Relaxed structures: P212121 Rb2S5(001) on P-3m1 BaMg2Bi2(10-11)

3 cells of Rb2S5(001) on 3 of BaMg2Bi2(10-11), with [1-10] along [2-1-1-3]; the film is strained by +2.4% and −1.7% in the plane and −0.1% along its normal. The learned potential PET-MAD placed the film on the substrate, for up to three pairs of terminations. DFT then relaxed up to 6 Å on each side of the interface, with the rest of the substrate held and the rest of the film rigid, and the same atoms of each slab alone.

The interface (18 Ba, 36 Bi, 36 Mg, 36 Rb and 90 S atoms), relaxed in r2SCAN+rVV10:
216
Lattice="2.4302 9.2601 0 -14.5815 0 0 0 0 60.48" pbc="T T F"
Mg -12.155 4.896 6.871
Mg -7.295 4.896 6.871
Mg -2.434 4.896 6.871
Bi -9.723 6.357 7.162
Bi -4.862 6.357 7.162
Bi -0.002 6.357 7.162
Ba -12.152 8.946 7.448
Ba -7.292 8.946 7.448
Ba -2.431 8.946 7.448
Bi -12.153 2.222 7.691
Bi -7.293 2.222 7.691
Bi -2.432 2.222 7.691
Mg -9.723 3.629 8.592
Mg -4.862 3.629 8.592
Mg -0.002 3.629 8.592
Mg -9.72 6.782 10.096
Mg -4.859 6.782 10.096
Mg 0.001 6.782 10.096
Bi -12.152 8.273 10.95
Bi -7.291 8.273 10.95
Bi -2.431 8.273 10.95
Ba -12.151 1.607 11.232
Ba -7.291 1.607 11.232
Ba -2.43 1.607 11.232
Bi -9.721 4.191 11.489
Bi -4.86 4.191 11.489
Bi 0 4.191 11.489
Mg -12.151 5.658 12.315
Mg -7.291 5.658 12.315
Mg -2.43 5.658 12.315
Mg -12.151 8.728 13.899
Mg -7.291 8.728 13.899
Mg -2.43 8.728 13.899
Bi -12.151 0.936 14.725
Bi -7.291 0.936 14.725
Bi -2.43 0.936 14.725
Ba -9.721 3.52 14.981
Ba -4.86 3.52 14.981
Ba 0 3.52 14.981
Bi -12.151 6.104 15.238
Bi -7.291 6.104 15.238
Bi -2.43 6.104 15.238
Mg -9.721 7.572 16.064
Mg -4.861 7.572 16.064
Mg 0 7.572 16.064
Mg -12.151 1.382 17.648
Mg -7.291 1.382 17.648
Mg -2.43 1.382 17.648
Bi -9.721 2.849 18.474
Bi -4.86 2.849 18.474
Bi 0 2.849 18.474
Ba -12.151 5.433 18.731
Ba -7.291 5.433 18.731
Ba -2.43 5.433 18.731
Bi -9.721 8.017 18.987
Bi -4.861 8.017 18.987
Bi 0 8.017 18.987
Mg -9.721 0.225 19.814
Mg -4.86 0.225 19.814
Mg 0 0.225 19.814
Mg -9.721 3.295 21.397
Mg -4.86 3.295 21.397
Mg 0 3.295 21.397
Bi -12.151 4.763 22.223
Bi -7.291 4.763 22.223
Bi -2.43 4.763 22.223
Ba -4.857 7.335 22.473
Ba 0.004 7.326 22.534
Ba -9.737 7.322 22.564
Bi -4.854 0.647 22.747
Bi -9.703 0.667 22.732
Bi -0.03 0.639 22.782
Mg -12.184 2.105 23.45
Mg -2.446 2.143 23.572
Mg -7.244 2.154 23.585
Mg -2.512 5.293 25.142
Mg -7.296 5.241 25.168
Mg -12.095 5.263 25.152
Bi -4.935 6.828 26.001
Ba -9.763 0.058 26.119
Bi -0.003 6.626 26.163
Ba -2.413 9.211 26.249
Bi -12.127 2.543 26.321
Bi -9.724 6.615 26.26
Bi -7.134 2.546 26.54
Bi -2.546 2.598 26.477
Ba 2.417 9.214 26.518
Mg -0.043 3.87 26.821
Mg -9.623 3.818 27.202
Mg -4.822 4.296 27.318
S -13.602 2.731 29.212
S -1.817 7.629 29.223
S -7.561 4.694 29.268
S -10.016 2.54 29.494
S -13.477 0.627 29.579
S 1.695 8.974 29.64
S -4.426 5.309 29.748
Rb -11.842 5.67 29.657
Rb -5.909 8.505 29.793
Rb -2.731 2.34 30.04
S -2.434 5.774 30.011
S -8.126 2.98 30.241
S -8.401 6.34 30.431
S -2.673 9.219 30.38
S 0.195 3.638 31.014
S -4.164 0.269 32.186
S -7.394 6.557 32.214
Rb -11.404 0.407 32.349
Rb -5.722 3.465 32.437
Rb -0.063 6.619 32.413
S -13.008 3.469 32.513
Rb -0.663 0.98 32.904
Rb -9.696 4.168 32.908
Rb -3.982 7.106 32.863
S -8.164 0.945 33.053
S -2.452 4.003 33.072
S -11.407 7.121 33.053
S -8.908 0.165 34.806
S -3.238 3.252 34.806
S -12.148 6.338 34.806
S -11.417 2.397 35.276
S -5.746 5.484 35.276
S -0.076 8.57 35.276
S -12.878 0.97 35.382
S -7.207 4.056 35.382
S -1.537 7.143 35.382
Rb -5.689 0.909 35.498
Rb -0.018 3.996 35.498
Rb -8.929 7.083 35.498
S -9.62 1.671 36.049
S -3.95 4.757 36.049
S 1.721 7.844 36.049
S -1.697 2.004 37.985
S -10.608 5.091 37.985
S -4.938 8.178 37.985
Rb -12.146 1.361 38.54
Rb -6.475 4.448 38.54
Rb -0.805 7.535 38.54
S -5.009 1.263 38.673
S 0.661 4.35 38.673
S -8.249 7.437 38.673
S -7.006 0.819 38.759
S -1.335 3.906 38.759
S -10.246 6.993 38.759
S -0.829 0.593 39.238
S -9.74 3.679 39.238
S -4.069 6.766 39.238
S -1.941 0.327 40.94
S -10.852 3.413 40.94
S -5.182 6.5 40.94
Rb -9.326 0.272 41.15
Rb -3.655 3.359 41.15
Rb -12.566 6.446 41.15
Rb 0.3 2.81 41.638
Rb -8.611 5.897 41.638
Rb -2.94 8.983 41.638
S -6.951 2.867 41.845
S -1.281 5.954 41.845
S -10.192 9.041 41.845
S -11.783 0.531 43.556
S -6.113 3.618 43.556
S -0.442 6.704 43.556
S -3.594 1.399 44.003
S -12.505 4.486 44.003
S -6.834 7.572 44.003
S -2.143 2.834 44.116
S -11.054 5.921 44.116
S -5.384 9.007 44.116
Rb -9.338 2.887 44.247
Rb -3.667 5.973 44.247
Rb 2.003 9.06 44.247
S -5.397 2.106 44.784
S 0.274 5.192 44.784
S -8.637 8.279 44.784
S -13.333 1.796 46.718
S -7.662 4.883 46.718
S -1.992 7.97 46.718
Rb -2.877 2.424 47.279
Rb -11.788 5.511 47.279
Rb -6.117 8.598 47.279
S -10.004 2.522 47.416
S -4.333 5.609 47.416
S 1.337 8.695 47.416
S -8.008 2.973 47.484
S -2.337 6.06 47.484
S -11.248 9.147 47.484
S -5.287 0.114 47.983
S 0.384 3.2 47.983
S -8.527 6.287 47.983
S -4.193 0.38 49.695
S -13.103 3.467 49.695
S -7.433 6.553 49.695
Rb -11.381 0.449 49.895
Rb -5.71 3.536 49.895
Rb -0.04 6.623 49.895
Rb -0.731 0.952 50.399
Rb -9.642 4.039 50.399
Rb -3.971 7.126 50.399
S -8.069 0.917 50.521
S -2.399 4.004 50.521
S -11.31 7.091 50.521
S -8.84 0.022 52.188
S -3.169 3.108 52.188
S -12.08 6.195 52.188
S -11.348 2.275 52.796
S -5.678 5.362 52.796
S -0.007 8.448 52.796
S -12.925 0.991 52.97
Rb -5.698 1.001 52.993
S -7.254 4.077 52.97
Rb -0.028 4.087 52.993
Rb -8.939 7.174 52.993
S -1.583 7.164 52.97
S -9.615 1.436 53.55
S -3.944 4.522 53.55
S 1.726 7.609 53.55

The strained slab of P212121 Rb2S5(001) alone (36 Rb and 90 S atoms), relaxed in r2SCAN+rVV10:
126
Lattice="2.4302 9.2601 0 -14.5815 0 0 0 0 38.4" pbc="T T F"
S -13.535 1.952 7.052
S -7.866 5.039 7.052
S -2.193 8.121 7.053
Rb -2.884 2.403 7.611
Rb -11.794 5.49 7.611
Rb -6.124 8.575 7.61
S -10.056 2.522 7.672
S -4.387 5.607 7.673
S 1.285 8.695 7.673
S -13.775 0.039 7.788
S -8.103 3.125 7.787
S -2.434 6.209 7.79
S -5.391 0.259 8.42
S 0.279 3.348 8.42
S -8.633 6.435 8.421
S -4.211 0.422 10.086
S -13.121 3.508 10.087
S -7.451 6.595 10.086
Rb -11.413 0.468 10.225
Rb -5.743 3.554 10.225
Rb -0.072 6.642 10.225
Rb -0.753 0.989 10.713
Rb -9.664 4.075 10.712
Rb -3.994 7.163 10.713
S -8.149 0.938 10.884
S -2.478 4.025 10.884
S -11.389 7.112 10.884
S -8.925 0.184 12.628
S -3.254 3.271 12.628
S -12.165 6.358 12.628
S -11.434 2.416 13.097
S -5.763 5.503 13.097
S -0.093 8.59 13.097
S -12.895 0.989 13.203
S -7.224 4.075 13.203
S -1.553 7.162 13.203
Rb -5.705 0.929 13.32
Rb -0.035 4.015 13.32
Rb -8.946 7.102 13.32
S -9.637 1.69 13.87
S -3.967 4.776 13.87
S 1.704 7.863 13.87
S -1.714 2.023 15.807
S -10.625 5.11 15.807
S -4.955 8.197 15.807
Rb -12.163 1.38 16.361
Rb -6.492 4.467 16.361
Rb -0.822 7.554 16.361
S -5.026 1.282 16.495
S 0.645 4.369 16.495
S -8.266 7.456 16.495
S -7.023 0.838 16.581
S -1.352 3.925 16.581
S -10.263 7.012 16.581
S -0.846 0.612 17.059
S -9.757 3.699 17.059
S -4.086 6.785 17.059
S -1.958 0.346 18.762
S -10.869 3.432 18.762
S -5.199 6.519 18.762
Rb -9.343 0.291 18.972
Rb -3.672 3.378 18.972
Rb -12.583 6.465 18.972
Rb 0.283 2.829 19.46
Rb -8.628 5.916 19.46
Rb -2.957 9.002 19.46
S -6.968 2.886 19.667
S -1.297 5.973 19.667
S -10.208 9.06 19.667
S -11.8 0.55 21.378
S -6.13 3.637 21.378
S -0.459 6.723 21.378
S -3.611 1.418 21.824
S -12.522 4.505 21.824
S -6.851 7.591 21.824
S -2.16 2.853 21.937
S -11.071 5.94 21.937
S -5.4 9.027 21.937
Rb -9.354 2.906 22.068
Rb -3.684 5.993 22.068
Rb 1.987 9.079 22.068
S -5.413 2.125 22.606
S 0.257 5.212 22.606
S -8.654 8.298 22.606
S -13.35 1.815 24.539
S -7.679 4.902 24.539
S -2.008 7.989 24.539
Rb -2.894 2.443 25.101
Rb -11.805 5.53 25.101
Rb -6.134 8.617 25.101
S -10.021 2.541 25.237
S -4.35 5.628 25.237
S 1.321 8.714 25.237
S -8.024 2.992 25.305
S -2.354 6.079 25.305
S -11.265 9.166 25.305
S -5.304 0.133 25.804
S 0.367 3.219 25.804
S -8.544 6.306 25.804
S -4.209 0.399 27.516
S -13.12 3.486 27.516
S -7.45 6.572 27.516
Rb -11.398 0.469 27.717
Rb -5.727 3.555 27.717
Rb -0.057 6.642 27.717
Rb -0.748 0.971 28.221
Rb -9.659 4.058 28.221
Rb -3.988 7.145 28.221
S -8.086 0.936 28.342
S -2.416 4.023 28.342
S -11.327 7.11 28.342
S -8.857 0.041 30.009
S -3.186 3.127 30.009
S -12.097 6.214 30.009
S -11.365 2.294 30.618
S -5.694 5.381 30.618
S -0.024 8.468 30.618
S -12.941 1.01 30.791
Rb -5.715 1.02 30.814
S -7.271 4.097 30.791
Rb -0.045 4.106 30.814
Rb -8.956 7.193 30.814
S -1.6 7.183 30.791
S -9.631 1.455 31.371
S -3.961 4.541 31.371
S 1.71 7.628 31.371
